Relaxed surfaces of NaCo2As2 (I4/mmm)

Miller indices refer to the conventional cell with roughly a = 3.8 Å, c = 12.0 Å. A slab's termination, or an adsorbate's site, needn't be the most stable one. Unless it was free, the lattice is the bulk crystal's, which may come from another functional.

A (001) slab (12 As, 12 Co and 6 Na atoms), relaxed in r2SCAN:
30
Lattice="5.2539 0 0 0 5.2539 0 0 0 33.2946" pbc="T T F"
Na 0 0 7.957
As 2.627 0 9.188
As 0 2.627 9.188
Co 1.314 1.314 10.536
Co 3.94 1.314 10.536
Co 1.314 3.94 10.536
Co 3.94 3.94 10.536
As 0 0 11.86
As 2.627 2.627 11.853
Na 2.627 0 13.599
Na 0 2.627 13.599
As 0 0 15.315
As 2.627 2.627 15.318
Co 1.313 1.313 16.647
Co 3.941 1.313 16.647
Co 1.313 3.94 16.647
Co 3.941 3.94 16.647
As 2.627 0 17.977
As 0 2.627 17.98
Na 0 0 19.695
Na 2.627 2.627 19.695
As 2.627 0 21.441
As 0 2.627 21.435
Co 1.314 1.313 22.759
Co 3.94 1.313 22.759
Co 1.314 3.941 22.759
Co 3.94 3.941 22.759
As 0 0 24.107
As 2.627 2.627 24.107
Na 0 2.627 25.337

A (103) slab (12 As, 12 Co and 6 Na atoms), relaxed in r2SCAN:
30
Lattice="3.715 0 0 -1.8575 8.3052 0 0 0 29.9705" pbc="T T F"
Co 1.858 2.381 7.673
As 1.858 0.162 7.917
As 0 3.429 8.227
Na 1.858 5.976 8.167
Co 0 1.145 8.859
Co 0 8.115 10.189
Na 1.858 3.324 10.74
As 0 5.875 10.665
As 0 0.786 11.083
Co 1.858 6.853 11.554
Co 0 5.619 12.935
As 0 3.39 13.397
Na 1.858 0.849 13.613
As 1.858 6.6 13.826
Co 1.858 4.365 14.307
Co 0 3.102 15.664
As 0 0.867 16.145
Na 0 6.618 16.358
As 1.858 4.077 16.574
Co 1.858 1.848 17.035
Co 0 0.614 18.416
As 1.858 6.681 18.888
Na 0 4.143 19.23
As 1.858 1.591 19.305
Co 0 7.657 19.781
Co 1.858 6.322 21.111
As 1.858 4.038 21.743
Na 0 1.491 21.804
As 0 7.305 22.054
Co 0 5.086 22.298

A (219) slab (20 As, 20 Co and 10 Na atoms), relaxed in r2SCAN:
50
Lattice="8.3071 0 0 -2.4921 9.686 0 0 0 24.8548" pbc="T T F"
As 0.117 8.907 7.545
Na 1.669 2.203 7.845
Co -0.654 6.836 7.821
As 1.015 5.407 7.891
Co 1.725 7.511 8.338
As 7.436 0.629 8.44
Co 4.075 8.239 8.738
Na 6.703 3.765 8.762
As 5.748 6.752 8.958
Co -1.666 8.89 9.035
As 4.165 2.101 9.49
Co 0.846 9.641 9.573
Na 3.331 5.116 9.803
Co 5.812 0.639 10.04
As 2.479 8.186 10.302
Co -0.013 1.293 10.493
As 0.829 3.431 10.587
Na -0.029 6.419 10.772
Co 2.49 1.946 11.049
As -0.86 9.51 11.059
Co 4.976 2.578 11.588
As 5.809 4.692 11.707
Na 5.06 7.694 11.801
As 6.656 1.109 12.078
Co -0.823 3.211 12.144
Co 1.653 3.774 12.711
As 2.482 5.876 12.777
As 3.329 2.293 13.148
Na 1.585 8.977 13.054
Co 4.161 4.407 13.266
Co 6.648 5.039 13.806
As -0.802 7.161 13.796
Na 0.859 0.566 14.083
As 0.001 3.554 14.268
Co 0.844 5.692 14.362
As 4.167 8.485 14.553
Co 3.325 6.346 14.815
Na 5.807 1.869 15.052
Co 5.8 7.03 15.282
As 4.972 4.885 15.365
Co 0.004 7.781 15.819
As 3.389 0.233 15.897
Na 2.435 3.22 16.093
Co 2.57 8.433 16.116
As 1.702 6.357 16.415
Co 4.921 9.16 16.517
Co 1.485 0.149 17.034
As -0.184 1.578 16.964
Na -0.839 4.782 17.01
As -1.779 7.764 17.31

A (102) slab (14 As, 14 Co and 7 Na atoms), relaxed in r2SCAN:
35
Lattice="3.715 0 0 0 14.384 0 0 0 25.7378" pbc="T T F"
As 0 6.986 7.514
Na 1.858 4.635 8.2
Co 1.858 0.968 8.259
Co 1.858 7.855 8.363
As 0 2.089 8.64
As 1.858 13.199 8.858
Na 0 10.577 9.285
Co 0 14.329 9.632
Co 0 6.979 9.869
As 1.858 8.126 10.559
As 0 4.911 10.8
Co 1.858 13.243 11.146
Na 1.858 2.382 11.164
Co 1.858 6.043 11.499
As 1.858 11.103 11.942
As 0 14.333 11.892
Co 0 12.185 12.662
Na 0 8.627 12.869
Co 0 5.069 13.076
As 0 2.921 13.846
As 1.858 6.151 13.796
Co 1.858 11.211 14.239
Na 1.858 0.488 14.574
Co 1.858 4.011 14.592
As 0 12.343 14.938
As 1.858 9.128 15.179
Co 0 10.275 15.869
Co 0 2.925 16.106
Na 0 6.677 16.453
As 1.858 4.055 16.88
As 0 0.781 17.098
Co 1.858 9.399 17.375
Co 1.858 1.902 17.478
Na 1.858 12.619 17.537
As 0 10.268 18.224

A (105) slab (24 As, 24 Co and 12 Na atoms), relaxed in r2SCAN:
60
Lattice="7.4301 0 0 -1.8575 11.1437 0 0 0 27.1379" pbc="T T F"
Na 0 0.546 7.723
As 1.888 2.753 7.947
As 5.542 2.754 7.947
Co 1.863 4.946 8.318
Co 5.566 4.947 8.317
Co 0 3.427 9.113
Co 3.715 3.429 9.141
As 0 5.8 9.084
As 3.715 5.791 9.14
Na 1.856 8.167 9.582
Na 5.575 8.146 9.659
As 0.015 10.586 9.806
As 3.7 10.587 9.807
Co 1.859 1.743 10.007
Co 5.571 1.744 10.007
Co 0 0.137 10.931
Co 3.715 0.139 10.945
As 0 2.421 11.128
As 3.714 2.413 11.144
Na 1.851 4.958 11.502
Na 5.579 4.955 11.505
As 3.712 7.442 11.949
As 0.003 7.437 11.95
Co 0 9.722 11.953
Co 3.715 9.726 11.956
Co 1.857 8.193 13.041
Co 5.573 8.193 13.038
As 1.856 10.469 13.072
As 5.574 10.473 13.059
Na 1.852 1.856 13.57
Na 5.578 1.854 13.568
As -0.001 4.381 14.079
As 3.716 4.384 14.066
Co 0 6.661 14.1
Co 3.715 6.661 14.096
Co 1.858 5.127 15.182
Co 5.573 5.131 15.185
As 1.861 7.412 15.188
As 5.569 7.417 15.188
Na -0.006 9.899 15.633
Na 3.722 9.895 15.636
As 0 1.289 16.01
As 3.716 1.297 15.994
Co 0 3.573 16.207
Co 3.716 3.571 16.192
Co 1.86 1.966 17.131
Co 5.571 1.967 17.131
As 1.873 4.267 17.331
As 5.558 4.268 17.332
Na -0.002 6.707 17.478
Na 3.717 6.686 17.556
Co 0 0.283 18.025
Co 3.715 0.281 17.997
As 1.858 9.063 17.998
As 5.573 9.054 18.054
Co 0.006 9.907 18.821
Co 3.709 9.908 18.82
As 1.888 0.956 19.191
As 5.542 0.957 19.191
Na 0 3.164 19.415

A (215) slab (16 As, 16 Co and 8 Na atoms), relaxed in r2SCAN:
40
Lattice="8.3071 0 0 -4.1535 7.428 0 0 0 25.1505" pbc="T T F"
As -0.63 2.811 7.428
Na 5.193 0.753 7.733
Co -2.304 4.179 7.685
As -1.548 6.251 8.053
Co 0.092 4.697 8.375
As 4.115 3.656 8.741
Na 1.662 1.702 8.996
Co 2.443 5.14 8.997
As 3.326 7.184 9.385
Co 5.01 5.666 9.489
Co -0.804 6.224 10.221
Na 6.64 2.737 10.404
As 0.834 4.613 10.458
As 4.16 0.843 10.795
Co 1.67 6.719 10.896
Co 4.146 7.168 11.536
As -2.491 5.622 11.61
Na 3.397 3.698 11.773
As 0.823 1.762 12.144
Co 2.497 0.227 12.23
Co 4.98 0.706 12.92
As 2.5 6.599 13.007
Na -0.074 4.663 13.377
As 5.813 2.739 13.541
Co 7.483 1.194 13.614
Co 1.653 1.642 14.255
As 3.317 0.09 14.356
As 2.488 3.748 14.692
Na 4.99 5.624 14.746
Co 4.127 2.137 14.929
Co 6.619 2.695 15.662
As -0.003 1.177 15.765
Co 0.88 3.221 16.154
Na 1.661 6.659 16.154
As -0.792 4.705 16.41
Co 3.231 3.664 16.776
As 4.871 2.11 17.097
Na 2.284 0.18 17.417
Co 5.627 4.182 17.465
As 3.953 5.55 17.722

A (217) slab (36 As, 36 Co and 18 Na atoms), relaxed in r2SCAN:
90
Lattice="8.5104 0 0 -1.6217 16.5348 0 0 0 25.6918" pbc="T T F"
Na 6.422 16.462 7.61
As 2.764 0.901 7.94
As 2.035 9.189 8.018
Co 3.274 10.981 8.041
As 6.164 2.202 8.052
Co 3.99 2.72 8.061
As 5.431 10.408 8.078
Na -0.132 11.438 8.54
Co 4.865 0.414 8.62
Na 0.644 3.354 8.652
Co 4.103 8.654 8.667
As 2.788 12.853 9.126
As 6.313 13.95 9.137
Co 4.144 14.649 9.114
As 3.541 4.579 9.19
As 7.049 5.732 9.176
Co 4.877 6.387 9.2
Co 4.961 12.158 9.544
Co 5.731 3.9 9.562
Na 1.483 6.831 9.743
Na 0.764 15.063 9.779
Co 6.674 1.474 10.169
Co 5.834 9.735 10.221
As 0.362 0.878 10.428
As -0.499 9.118 10.457
As 3.697 16.206 10.65
As 4.456 7.957 10.735
Co 5.929 15.591 10.717
Co 6.676 7.321 10.779
Na 3.24 1.999 10.932
Na 2.425 10.282 10.937
Co 7.497 4.913 11.295
Co 6.729 13.18 11.268
As 6.145 3.117 11.647
As 1.164 4.29 11.616
As 0.377 12.526 11.592
As 5.336 11.417 11.653
Co -0.187 2.488 11.944
Co -1.009 10.754 11.961
Na 3.229 13.598 12.121
Na 4.02 5.333 12.166
Co 0.617 0.073 12.553
Co -0.244 8.336 12.595
As 6.192 14.77 12.814
As 1.159 16.007 12.829
As 6.95 6.49 12.863
As 1.916 7.728 12.878
Co 0.603 5.89 13.139
Co -0.158 14.162 13.097
Na 5.711 0.63 13.526
Na 4.88 8.9 13.571
Co 1.407 3.475 13.748
Co 0.607 11.743 13.73
As 3.585 2.846 14.045
As 2.773 11.08 14.038
As 0.056 1.673 14.075
As -0.779 9.971 14.1
Co 2.233 1.049 14.397
Co 1.38 9.317 14.424
Na 6.491 3.963 14.759
Na 5.684 12.215 14.755
Co 1.433 15.176 14.913
As 4.412 6.291 15.042
Co 2.18 6.906 14.975
As 3.653 14.54 14.957
As 0.097 13.379 15.235
As 0.858 5.084 15.263
Co 3.056 4.489 15.523
Co 2.275 12.762 15.471
Na 7.345 7.434 15.913
Na 6.626 15.666 15.949
Co 4 2.062 16.13
Co 3.147 10.34 16.148
As 2.681 0.23 16.516
As 6.189 1.383 16.501
Co 3.232 16.11 16.492
Co 3.964 7.848 16.578
As 1.796 8.548 16.555
As 5.321 9.644 16.566
Na 0.576 2.608 17.039
Co 4.005 13.844 17.025
Co 4.865 5.549 17.071
Na -0.27 11.059 17.152
Co 5.74 3.242 17.631
As 3.566 3.76 17.64
As 2.678 12.09 17.614
Co 4.835 11.517 17.651
As 6.074 13.309 17.673
As 6.966 5.061 17.752
Na 1.686 6.035 18.082

A (305) slab (20 As, 20 Co and 10 Na atoms), relaxed in r2SCAN:
50
Lattice="3.715 0 0 -1.8575 20.6778 0 0 0 26.5262" pbc="T T F"
As 0 7.303 7.573
Na 1.858 5.015 8.408
Co 1.858 8.237 8.351
As 1.858 13.418 8.412
Co 1.858 1.368 8.687
As 0 2.513 9
Na 0 11.015 8.991
Co 0 14.402 9.144
As 0 19.936 9.424
Co 0 7.495 9.917
Co 0 0.436 10.124
Na 1.858 17.392 10.092
As 1.858 8.692 10.521
Co 1.858 13.717 10.733
As 0 5.499 10.989
As 0 14.927 11.305
Na 1.858 2.979 11.495
Co 1.858 6.682 11.604
Co 0 20.131 11.704
As 1.858 11.749 11.834
As 0 0.592 12.378
Co 0 12.929 12.426
As 0 18.045 12.642
Na 0 9.379 12.865
Co 0 5.831 13.245
Co 1.858 19.176 13.281
Na 1.858 15.628 13.662
As 1.858 6.963 13.885
As 0 3.738 14.148
Co 1.858 12.079 14.1
As 0 13.259 14.692
Co 1.858 4.877 14.822
Co 0 18.325 14.922
Na 1.858 1.35 15.031
As 1.858 10.081 15.221
As 1.858 19.508 15.537
Co 0 11.29 15.794
As 0 16.315 16.005
Co 0 3.893 16.402
Na 0 7.615 16.434
Co 1.858 17.513 16.609
As 1.858 5.071 17.102
Co 1.858 10.605 17.382
As 0 1.817 17.526
Na 1.858 13.992 17.535
Co 1.858 2.961 17.839
As 0 11.59 18.114
Na 0 19.993 18.118
Co 0 16.77 18.175
As 1.858 17.704 18.953

A (101) slab (8 As, 8 Co and 4 Na atoms), relaxed in r2SCAN:
20
Lattice="3.715 0 0 -1.8575 6.4322 0 0 0 28.0372" pbc="T T F"
As 1.858 1.107 7.346
Co 0 2.209 7.883
Na 1.858 5.309 8.313
Co 1.858 1.846 9.566
As 0 3.142 9.907
As 1.858 0.091 10.98
Co 0 1.369 11.364
Na 1.858 4.265 12.185
Co 1.858 0.825 13.143
As 0 2.08 13.539
As 0 5.42 14.499
Co 0 0.243 14.894
Na 1.858 3.235 15.852
Co 0 6.132 16.673
As 0 0.977 17.057
As 0 4.358 18.13
Co 1.858 5.654 18.471
Na 1.858 2.191 19.724
Co 0 5.291 20.155
As 1.858 6.394 20.691

A (217) slab (18 As, 18 Co and 9 Na atoms), relaxed in r2SCAN with the first 17 atoms held:
45
Lattice="8.3071 0 0 0.8307 8.4698 0 0 0 25.3898" pbc="T T F"
Na 3.323 4.563 10.732
Co 8.307 0.613 11.034
As 0.831 2.721 11.328
As 2.492 7.545 11.344
Co 2.492 1.183 11.638
Na 8.307 5.703 11.94
Co 4.984 1.754 12.242
As 5.815 3.862 12.536
As 6.646 0.216 12.552
Co 7.476 2.324 12.846
Na 4.984 6.844 13.148
Co 1.661 2.894 13.45
As 2.492 5.002 13.744
As 3.323 1.356 13.76
Co 4.154 3.465 14.054
Na 1.661 7.985 14.356
Co 6.646 4.035 14.658
As 4.323 4.058 7.734
Co 2.656 5.456 7.759
As 3.426 7.551 7.752
Na 1.865 2.117 8.224
Co 5.069 6.079 8.311
Co 7.432 6.663 8.846
As 7.476 0.287 8.888
As 0.786 5.148 8.922
Co 1.673 7.258 9.26
Na 6.671 3.298 9.404
Co 4.178 7.913 9.877
As 4.164 1.553 10.119
Co 5.828 0.052 10.45
As 5.825 6.371 10.358
As 7.477 6.185 14.756
As 8.306 2.51 14.961
Co 0.814 4.635 15.226
Na 5.812 0.724 15.582
Co 3.313 5.315 15.829
As 4.962 3.789 16.206
As 4.221 7.418 16.184
Co 5.863 5.884 16.262
Na 2.416 1.933 16.71
Co 8.249 6.544 16.786
As 1.586 5.063 17.345
Co 2.326 7.173 17.314
As 8.128 0.118 17.446
Na 7.44 3.431 17.757

A (116) slab (14 As, 14 Co and 7 Na atoms), relaxed in r2SCAN:
35
Lattice="5.2539 0 0 0 10.0015 0 0 0 25.0044" pbc="T T F"
As 0 5.213 7.478
Na 0 2.037 7.799
As 0 8.792 7.876
Co 1.29 6.983 8.006
Co 3.964 6.983 8.006
As 2.627 2.843 8.945
Na 2.627 9.667 9.206
Co 1.315 4.689 9.284
Co 3.938 4.689 9.284
As 2.627 6.542 9.72
As 0 0.657 10.614
Co 1.312 2.516 10.796
Co 3.942 2.516 10.796
Na 0 7.595 10.865
As 0 4.362 11.104
As 2.627 8.679 12.353
Co 1.297 0.513 12.502
Co 3.957 0.513 12.502
Na 2.627 5.514 12.502
As 2.627 2.348 12.651
As 0 6.665 13.9
Na 0 3.432 14.139
Co 1.312 8.511 14.208
Co 3.942 8.511 14.208
As 0 0.369 14.39
As 2.627 4.485 15.284
Co 1.315 6.338 15.72
Co 3.938 6.338 15.72
Na 2.627 1.36 15.799
As 2.627 8.184 16.059
Co 1.29 4.044 16.999
Co 3.964 4.044 16.999
As 0 2.236 17.128
Na 0 8.99 17.205
As 0 5.814 17.526
